Relaxed structures from a DFT study of interstitial H near the interface of monoclinic HfO2(001) on amorphous SiO2

They can include metastable forms and reference structures, such as a clean host or a free molecule. Learned potentials proposed many of the starting structures, and made any amorphous part.

A periodic cell (HHf100O356Si78, net moment 1 μB), relaxed in HSE06:
535
Lattice="11.5873 11.5557 0 -11.3424 11.5557 0 0 0 26.6217" pbc="T T T"
O -0.971 1.837 0.116
O 0.53 4.082 0.053
O 2.883 8.634 0.104
O -3.529 8.838 0.099
O 7.947 8.829 0.117
O -8.002 11.332 0.11
O 3.448 11.321 0.088
O -0.84 13.384 0.116
O 0.642 15.638 0.071
O 3.007 20.206 0.115
O 1.175 6.73 0.215
O 1.304 18.302 0.228
O -5.176 15.704 0.317
O 6.286 15.708 0.303
O -1.838 5.302 0.507
O 0.593 9.305 0.507
O -8.55 13.862 0.518
O 2.905 13.851 0.511
O -1.701 16.865 0.538
O 0.718 20.874 0.54
O -3.872 11.828 0.61
O 7.58 11.799 0.644
Hf -5.76 11.419 0.661
Hf 5.689 11.399 0.683
O -6.017 7.022 0.768
O 5.453 7.011 0.789
Hf 3.543 6.778 0.982
Hf -1.467 9.016 0.965
Hf 3.662 18.34 0.964
Hf -1.338 20.577 0.995
Hf 0.787 2.233 1.228
Hf -3.706 4.491 1.247
Hf 0.911 13.794 1.228
Hf -3.58 16.048 1.262
Hf 9.248 12.347 1.421
Hf -2.212 12.352 1.413
Hf -6.611 14.744 1.384
Hf 4.853 14.752 1.387
Hf 0.126 5.588 1.581
Hf -9.05 10.105 1.577
Hf 2.407 10.102 1.552
Hf 0.253 17.148 1.599
Hf -4.651 8.008 1.675
Hf 6.826 7.992 1.69
O 3.628 4.893 1.776
O -10.134 11.88 1.802
O 1.317 11.873 1.776
O -3.021 14.25 1.827
O 8.428 14.239 1.811
O 3.736 16.456 1.76
O -5.622 9.749 1.883
O 5.855 9.728 1.895
O -0.84 7.355 1.995
O -0.706 18.917 2.028
O -5.87 13.008 2.35
O -1.337 10.695 2.399
O 10.134 10.695 2.42
O 5.597 13.01 2.365
O 0.911 3.781 2.543
O -3.725 6.177 2.453
O -3.591 17.726 2.481
O -8.178 8.361 2.587
O 3.289 8.364 2.579
O 1.032 15.336 2.551
O -0.64 1.749 2.74
O -2.851 8.678 2.714
O 8.621 8.672 2.739
O -0.516 13.306 2.745
O 1.689 6.274 2.81
O -7.617 10.964 2.822
O 3.861 10.967 2.778
O -5.032 15.578 2.836
O 6.422 15.582 2.817
O 1.805 17.832 2.83
O -1.135 5.125 3.223
O -7.795 14.405 3.238
O 3.669 14.411 3.224
O -1.013 16.676 3.241
O 1.248 9.742 3.265
O -3.201 12.119 3.284
O 8.28 12.121 3.308
O 1.37 21.297 3.289
O -5.571 7.597 3.494
O 5.897 7.586 3.509
Hf 2.628 4.619 3.697
Hf -1.972 6.978 3.703
Hf -11.128 11.562 3.669
Hf 0.339 11.558 3.653
Hf -4.195 13.852 3.696
Hf 7.267 13.855 3.683
Hf 2.747 16.175 3.697
Hf -1.843 18.528 3.729
Hf -6.627 9.357 3.764
Hf 4.841 9.353 3.751
Hf -7.374 12.614 4.049
Hf 4.097 12.612 4.026
Hf 1.772 7.937 4.131
Hf -2.801 10.307 4.1
Hf 8.671 10.303 4.121
Hf 1.896 19.492 4.147
Hf -0.603 3.359 4.153
Hf -5.147 5.698 4.164
Hf -0.481 14.911 4.166
Hf -5.022 17.247 4.189
O -9.404 12.34 4.437
O 2.06 12.348 4.406
O -2.609 3.067 4.481
O 4.327 5.395 4.487
O -4.81 10.043 4.466
O 6.66 10.038 4.462
O -2.486 14.595 4.522
O 4.444 16.963 4.47
O -0.239 7.575 4.553
O -0.11 19.108 4.595
O -0.922 10.565 5.045
O -5.482 12.881 5.041
O 5.99 12.873 5.034
O 1.311 3.643 5.102
O -3.251 5.944 5.099
O 10.556 10.554 5.077
O 1.43 15.199 5.102
O -3.119 17.489 5.135
O -7.821 8.259 5.176
O 3.65 8.254 5.165
O -0.316 1.472 5.33
O 4.38 10.726 5.346
O -0.186 13.028 5.341
O 2.073 6.09 5.402
O -2.512 8.398 5.367
O -7.08 10.723 5.382
O -4.736 15.335 5.399
O 6.724 15.34 5.364
O 2.192 17.636 5.419
O -2.377 19.94 5.394
O -0.965 4.386 5.95
O 1.368 8.988 5.909
O -3.184 11.31 5.928
O -7.745 13.599 5.926
O 3.721 13.604 5.89
O 1.489 20.535 5.939
O -5.506 6.598 6.045
O 8.288 11.271 5.957
O -0.841 15.945 5.968
O 5.965 6.588 6.067
Hf 1.588 1.743 6.295
Hf -2.985 4.063 6.323
Hf -0.61 8.644 6.332
Hf -5.178 10.967 6.312
Hf 6.284 10.963 6.299
Hf 1.723 13.295 6.279
Hf 3.934 6.368 6.377
Hf -2.858 15.615 6.357
Hf 4.057 17.918 6.371
Hf -0.481 20.177 6.366
Hf 3.113 9.662 6.746
Hf -1.438 11.982 6.717
Hf 10.032 11.982 6.727
Hf -6.024 14.307 6.733
Hf 5.447 14.306 6.704
Hf 0.772 5.089 6.773
Hf -3.77 7.367 6.783
Hf -8.362 9.664 6.774
Hf 0.902 16.624 6.792
Hf -3.633 18.905 6.809
O 2.142 11.452 7.041
O 4.357 4.529 7.141
O -4.76 9.138 7.113
O 6.724 9.122 7.104
O -9.319 11.455 7.083
O -2.368 13.8 7.149
O 9.056 13.77 7.072
O 4.482 16.083 7.114
O -0.148 6.885 7.212
O -0.001 18.421 7.272
O -0.585 10.29 7.645
O 1.649 3.374 7.712
O -2.897 5.671 7.732
O -5.142 12.606 7.674
O 6.338 12.607 7.65
O 1.772 14.912 7.704
O -0.45 21.826 7.696
O -7.461 7.957 7.782
O 4.009 7.969 7.769
O -2.755 17.208 7.793
O 0.104 1.302 7.918
O 4.799 10.52 7.93
O 0.228 12.846 7.947
O 2.451 5.935 8.025
O -2.119 8.214 8.035
O -6.686 10.518 7.98
O -4.322 15.183 8
O 7.147 15.191 7.959
O 2.582 17.471 8.034
O -1.969 19.74 8.066
O 2.002 9.304 8.498
O -2.52 11.645 8.526
O 4.408 13.98 8.52
O 2.131 20.854 8.539
O -0.293 4.762 8.581
O 9.007 11.663 8.573
O -7.061 13.986 8.58
O -0.175 16.267 8.632
O 6.681 7.043 8.686
O -4.791 7.058 8.674
Hf 5.687 8.818 8.94
Hf -10.402 11.114 8.899
Hf 1.093 11.118 8.874
Hf -3.437 13.43 8.909
Hf 8.032 13.447 8.884
Hf 3.32 4.223 8.961
Hf -5.799 8.813 8.973
Hf 3.456 15.752 8.951
Hf -1.233 6.54 9.054
Hf -1.09 18.067 9.091
Hf 0.126 2.937 9.338
Hf -6.661 12.142 9.322
Hf 4.856 12.16 9.294
Hf -4.34 5.216 9.392
Hf 2.486 7.569 9.448
Hf -2.1 9.841 9.377
Hf 9.418 9.832 9.402
Hf 0.282 14.438 9.37
Hf -4.232 16.77 9.441
Hf 2.666 19.093 9.449
O -1.857 2.6 9.731
O 7.427 9.529 9.732
O -4.099 9.583 9.743
O -8.665 11.801 9.721
O 2.851 11.79 9.659
O 5.235 16.449 9.807
O -6.246 16.481 9.828
O 0.518 7.135 9.923
O -1.708 13.984 9.884
O 0.688 18.639 9.986
O -0.217 10.152 10.203
O 6.757 12.394 10.239
O 2.021 3.162 10.305
O -2.506 5.456 10.336
O -4.775 12.414 10.269
O 2.149 14.722 10.282
O -0.035 21.649 10.32
O -7.018 7.734 10.404
O 4.426 7.751 10.38
O -2.368 16.951 10.425
O 0.374 1.044 10.473
O 5.17 10.225 10.514
O 0.604 12.547 10.54
O -3.997 14.861 10.537
O 7.444 14.879 10.515
O 2.825 5.606 10.614
O -6.371 10.214 10.601
O 2.98 17.133 10.615
O -1.784 7.971 10.748
O -1.583 19.476 10.779
O 2.117 8.842 11.106
O -7.044 13.106 11.137
O 4.474 13.161 11.058
O 2.297 20.345 11.116
O -0.21 3.955 11.192
O 9.046 10.841 11.196
O -2.517 10.956 11.162
O -0.087 15.396 11.248
O -4.719 6.108 11.5
Hf 2.48 12.747 11.507
Hf -9.097 12.883 11.459
O -4.622 17.69 11.497
Hf -2.29 3.666 11.569
Hf 4.711 5.953 11.593
Hf 7.094 10.435 11.623
Hf -4.439 10.483 11.626
Hf -2.114 15.176 11.598
Hf 4.89 17.389 11.604
Hf 0.117 8.275 11.715
Hf 0.327 19.776 11.707
Hf -0.714 11.55 11.828
Hf 6.332 13.727 11.831
Hf -5.222 13.778 11.8
Hf 3.87 9.474 11.895
Hf 10.748 11.636 11.928
Hf 1.514 4.636 12.022
Hf -7.596 9.338 12.018
Hf 1.699 16.102 11.992
O -1.76 1.866 12.44
Hf -3.059 7.069 12.373
O 7.57 8.734 12.411
O -4.047 8.769 12.38
O -8.656 11.064 12.434
O 3.031 11.132 12.361
O -6.317 15.477 12.411
Hf -2.92 18.552 12.394
O 5.203 15.387 12.492
O 1.47 6.867 12.563
O 1.656 18.381 12.589
O -0.458 9.859 12.71
O 2.565 2.961 12.832
O 7.36 12.185 12.809
O -1.725 13.2 12.817
O 2.689 14.41 12.809
O -4.172 12.233 12.908
O 0.32 21.56 12.89
O -2.176 5.036 13.037
O -7.332 7.504 12.956
O 4.009 7.711 12.989
O -10.502 12.345 12.957
O 7.843 14.498 13.028
O -3.724 14.635 13.05
O 5.474 10.492 13.08
O -6.136 10.58 13.15
O 0.81 12.204 13.143
O -1.937 16.51 13.087
O -0.976 7.112 13.178
O 3.433 16.787 13.215
O -0.811 18.658 13.192
O 3.3 5.393 13.257
Si -9.943 10.843 13.535
Si 4.134 14.671 13.524
Si -7.33 14.802 13.513
O 0.417 4.791 13.634
Si 2.724 6.884 13.582
O 4.915 13.15 13.58
Si 8.589 13.053 13.602
O -6.483 13.304 13.603
O 0.63 16.314 13.624
Si 2.934 18.284 13.577
Si -3.113 13.262 13.664
O 9.606 11.642 13.813
Si -0.926 5.611 13.918
Si -0.692 17.147 13.932
O 2.448 20.851 13.912
Si 5.182 11.613 14.219
Si -6.334 11.755 14.247
O 1.596 9.804 14.256
O -3.383 6.997 14.359
O -3.318 18.368 14.361
Si 0.833 11.273 14.454
H 9.781 11.158 14.639
O -7.357 15.215 15.028
O 2.301 7.394 15.057
O -0.663 11.019 15.074
O 3.964 11.03 15.068
O -7.692 11.547 15.053
O 3.994 15.028 15.051
O 2.65 18.649 15.126
O -10.139 11.228 15.158
O 8.341 13.328 15.239
O 6.3 11.842 15.343
O -3.177 13.223 15.287
O -5.242 11.786 15.422
Si 2.082 20.152 15.364
O -1.116 5.38 15.512
Si 1.613 8.789 15.531
O -0.828 16.966 15.538
O -2.502 9.141 15.62
O 1.667 11.95 15.688
O 0.501 20.115 15.653
Si -3.249 7.692 15.786
Si -3.164 18.913 15.852
O -2.141 20.178 15.854
O 0.072 8.64 15.971
Si -1.093 9.783 16.039
Si -0.799 21.027 16.038
Si -8.813 11.075 16.09
Si 7.047 13.01 16.167
Si 2.925 11.109 16.279
Si -4.469 12.916 16.27
O 6.755 7.807 16.432
O -4.716 7.878 16.416
O 6.114 14.331 16.425
O -8.739 9.492 16.47
O -5.364 14.262 16.484
Si -6.737 15.134 16.499
Si 4.702 15.13 16.485
O 2.467 9.587 16.662
O 4.812 16.712 16.776
O 4.809 5.116 16.916
O -2.46 6.892 16.984
O -2.603 17.905 17.02
Si -1.257 5.822 17.056
Si -1.149 17.215 17.103
O -8.692 11.911 17.426
O -7.898 14.461 17.381
O -1.17 10.349 17.532
O 3.647 14.501 17.525
O -0.679 21.605 17.537
O 0.122 6.507 17.557
O -6.936 7.705 17.625
O 4.54 7.704 17.642
O 3.553 11.85 17.551
O 7.34 12.367 17.63
O -4.148 12.296 17.725
O 0.026 18.181 17.685
Si -5.428 8.299 17.784
Si 6.044 8.331 17.766
O 6.281 9.921 17.786
O -5.178 9.883 17.921
Si 4.208 17.72 17.894
Si 4.172 6.155 17.984
O 2.607 17.631 18.02
O 2.591 5.953 18.122
O -1.514 4.646 18.185
O -1.195 15.979 18.186
Si -8.485 13.268 18.27
Si 3.228 13.207 18.374
Si 7.077 11.082 18.593
O 1.659 13.21 18.729
O 1.397 2.058 18.824
Si 1.159 6.293 18.767
Si -4.423 11.046 18.754
Si 1.216 17.963 18.765
Si 10.174 10.534 18.999
Si -1.37 10.578 19.101
O 8.558 10.618 19.093
O -4.885 7.642 19.175
O 6.599 7.774 19.198
O 10.898 11.942 19.294
O 4.926 17.239 19.261
O 4.897 5.764 19.367
O -2.973 10.658 19.378
O -7.406 13.035 19.42
O -0.584 11.922 19.515
O 1.398 19.302 19.626
Si -0.853 4.362 19.669
O 0.6 5.084 19.684
O 1.285 7.625 19.652
O 4.162 13.22 19.674
Si -0.579 15.849 19.712
O 0.77 16.748 19.731
O 6.094 11.382 19.842
Si 0.281 1.535 19.873
O -0.692 9.367 19.937
O -5.47 11.347 19.949
Si 0.577 12.968 19.911
Si -5.441 6.396 20.037
O -0.675 2.812 20.08
Si 6.113 6.524 20.097
O -0.195 14.355 20.142
O -0.608 21.005 20.064
O -4.22 5.386 20.292
O -3.986 17.09 20.308
Si 0.739 8.858 20.508
O 1.873 10.027 20.45
O -9.637 10.126 20.476
Si 0.85 20.485 20.547
Si -6.576 12.327 20.594
Si 5.027 12.283 20.653
O -1.757 4.959 20.87
O -1.591 16.369 20.864
O -10.256 12.55 21.193
O 1.406 12.46 21.223
O -5.662 13.415 21.336
Si -3.22 5.031 21.512
O -6.071 6.799 21.482
O 5.494 6.924 21.55
O 3.901 11.435 21.496
O -7.718 11.626 21.538
O 5.982 13.241 21.52
Si -3.044 16.568 21.51
Si 2.296 11.134 21.571
Si -9.311 11.27 21.586
O 5.317 15.722 22.006
O -6.161 15.848 21.982
O 0.556 8.44 22.064
O -3.662 15.153 22.067
O 7.853 15.159 22.142
O 0.72 20.018 22.093
Si -5.179 14.602 22.291
Si 6.364 14.539 22.374
Si 5.031 5.781 22.601
O -3.249 6.224 22.628
Si 5.121 17.231 22.575
O -3.037 17.714 22.681
O 1.824 10.518 23.015
O -9.771 10.642 23.03
O 3.635 17.354 23.125
O 3.542 5.91 23.15
Si 0.795 9.297 23.412
Si 0.88 20.902 23.434
O -5.352 13.987 23.791
O -5.492 5.833 23.855
O 6.184 14.016 23.905
O -5.329 17.412 23.88
Si -4.101 6.614 23.963
O -0.619 9.835 23.954
Si -3.922 18.161 23.983
O -0.566 21.359 23.964
O -4.382 8.171 24.246
O 7.159 8.171 24.245
O 10.268 12.248 24.346
O -1.213 12.254 24.337
O -0.216 2.975 24.423
O 1.715 4.672 24.358
O -0.138 14.545 24.435
O 1.836 16.182 24.39
O -3.144 10.37 24.473
O 8.286 10.42 24.514
Si 3.219 5.181 24.57
O 1.353 8.364 24.603
O -7.842 12.983 24.585
O 3.658 12.982 24.591
Si 3.335 16.708 24.586
O 1.478 19.994 24.626
O -0.744 5.495 24.752
Si -1.628 10.752 24.796
Si 9.815 10.762 24.817
O -0.609 17.071 24.775
Si -6.553 13.975 24.855
Si 4.937 13.976 24.907
O -7.191 15.445 24.886
O 4.275 15.435 24.958
Si 0.339 4.354 25.065
Si 0.448 15.905 25.083
Si -0.367 1.61 25.223
Si -0.254 13.164 25.214
O -3.309 6.03 25.252
Si -4.18 9.411 25.28
Si 7.289 9.407 25.302
O -3.172 17.586 25.3
O -5.496 10.222 25.694
O 5.954 10.183 25.724
O -10.213 12.632 25.708
O 1.253 12.636 25.667
O 3.557 17.762 25.727
Si -1.782 6.213 25.755
O 3.447 6.18 25.757
Si -1.642 17.777 25.789
O -1.327 7.718 25.999
Si 2.886 12.649 25.979
Si -8.573 12.653 25.994
O -1.184 19.281 26.029
Si 1.388 8.206 26.201
Si 1.508 19.784 26.219
O -6.126 13.39 26.328
O -1.482 10.754 26.414
O 9.98 10.761 26.435
O 5.34 13.373 26.376
